Relaxed surfaces of CoNi (R-3m)

Miller indices refer to the conventional cell with roughly a = 2.5 Å, c = 24.1 Å. A slab's termination, or an adsorbate's site, needn't be the most stable one. Unless it was free, the lattice is the bulk crystal's, which may come from another functional.

A (0001) slab (4 Co and 4 Ni atoms, net moment 9.6 μB), relaxed in RPBE:
8
Lattice="2.5101 0 0 -1.2551 2.1738 0 0 0 28.3726" pbc="T T F"
Ni 0 0 7.027
Co 0 1.449 9.056
Co 1.255 0.725 11.086
Ni 0 0 13.146
Ni 0 1.449 15.227
Co 1.255 0.725 17.286
Co 0 0 19.316
Ni 0 1.449 21.346

A (0001) slab with O added as an adsorbate (28 Co, 28 Ni and 1 O atoms, net moment 67 μB), relaxed in RPBE with the first 28 atoms held:
57
Lattice="-1.2551 6.5215 0 -6.2753 2.1738 0 0 0 28.3726" pbc="T T F"
Ni 0 0 5.777
Ni -3.765 2.174 5.777
Ni -1.255 2.174 5.777
Ni -5.02 4.348 5.777
Ni -2.51 4.348 5.777
Ni -6.275 6.522 5.777
Ni -3.765 6.522 5.777
Co -2.51 1.449 7.806
Co -6.275 3.623 7.806
Co -3.765 3.623 7.806
Co -1.255 3.623 7.806
Co -5.02 5.797 7.806
Co -2.51 5.797 7.806
Co -6.275 7.971 7.806
Co -1.255 0.725 9.836
Co -5.02 2.898 9.836
Co -2.51 2.898 9.836
Co -6.275 5.072 9.836
Co -3.765 5.072 9.836
Co -1.255 5.072 9.836
Co -5.02 7.246 9.836
Ni 0 0 11.896
Ni -3.765 2.174 11.896
Ni -1.255 2.174 11.896
Ni -5.02 4.348 11.896
Ni -2.51 4.348 11.896
Ni -6.275 6.522 11.896
Ni -3.765 6.522 11.896
Ni -2.51 1.45 13.972
Ni -6.275 3.623 13.972
Ni -3.765 3.623 13.974
Ni -1.255 3.623 13.973
Ni -5.02 5.797 13.973
Ni -2.511 5.797 13.972
Ni -6.276 7.971 13.973
Co -1.255 0.725 16.029
Co -5.023 2.895 16.032
Co -2.506 2.898 16.032
Co -6.276 5.068 16.028
Co -3.767 5.076 16.032
Co -1.258 5.075 16.028
Co -5.017 7.247 16.028
Co -6.275 6.522 18.042
Co -0.003 0.002 18.052
Co -3.761 2.179 18.052
Co -1.255 2.17 18.052
Co -5.018 4.342 18.052
Co -2.516 4.349 18.052
Co -3.762 6.524 18.052
Ni -3.765 3.623 20.055
Ni -1.263 3.672 20.056
Ni -5.058 5.765 20.056
Ni -6.229 7.953 20.056
Ni -2.528 1.453 20.175
Ni -6.263 3.637 20.175
Ni -2.504 5.779 20.175
O -1.255 0.725 21.315

A (0001) slab with O added as an adsorbate (28 Co, 28 Ni and 1 O atoms, net moment 67.2 μB), relaxed in RPBE with the first 28 atoms held:
57
Lattice="-1.2551 6.5215 0 -6.2753 2.1738 0 0 0 28.3726" pbc="T T F"
Ni 0 0 5.777
Ni -3.765 2.174 5.777
Ni -1.255 2.174 5.777
Ni -5.02 4.348 5.777
Ni -2.51 4.348 5.777
Ni -6.275 6.522 5.777
Ni -3.765 6.522 5.777
Co -2.51 1.449 7.806
Co -6.275 3.623 7.806
Co -3.765 3.623 7.806
Co -1.255 3.623 7.806
Co -5.02 5.797 7.806
Co -2.51 5.797 7.806
Co -6.275 7.971 7.806
Co -1.255 0.725 9.836
Co -5.02 2.898 9.836
Co -2.51 2.898 9.836
Co -6.275 5.072 9.836
Co -3.765 5.072 9.836
Co -1.255 5.072 9.836
Co -5.02 7.246 9.836
Ni 0 0 11.896
Ni -3.765 2.174 11.896
Ni -1.255 2.174 11.896
Ni -5.02 4.348 11.896
Ni -2.51 4.348 11.896
Ni -6.275 6.522 11.896
Ni -3.765 6.522 11.896
Ni -2.512 1.451 13.973
Ni -6.275 3.624 13.972
Ni -3.763 3.624 13.973
Ni -1.255 3.62 13.973
Ni -5.02 5.797 13.978
Ni -2.511 5.797 13.972
Ni -6.275 7.97 13.972
Co -1.258 0.725 16.023
Co -5.019 2.9 16.023
Co -2.51 2.898 16.035
Co -6.276 5.071 16.036
Co -3.764 5.072 16.036
Co -1.254 5.07 16.023
Co -5.021 7.247 16.036
Co 0 0 17.995
Co -3.78 2.174 18.064
Co -1.248 2.161 18.064
Co -5.036 4.335 18.064
Co -2.502 4.361 18.064
Co -6.279 6.541 18.064
Co -3.746 6.515 18.064
Ni -2.549 1.462 20.061
Ni -1.247 3.583 20.061
Ni -3.735 3.65 20.061
Ni -5.02 5.797 20.065
Ni -6.281 3.658 20.173
Ni -2.537 5.775 20.173
Ni -6.243 7.958 20.173
O 0 0 21.288
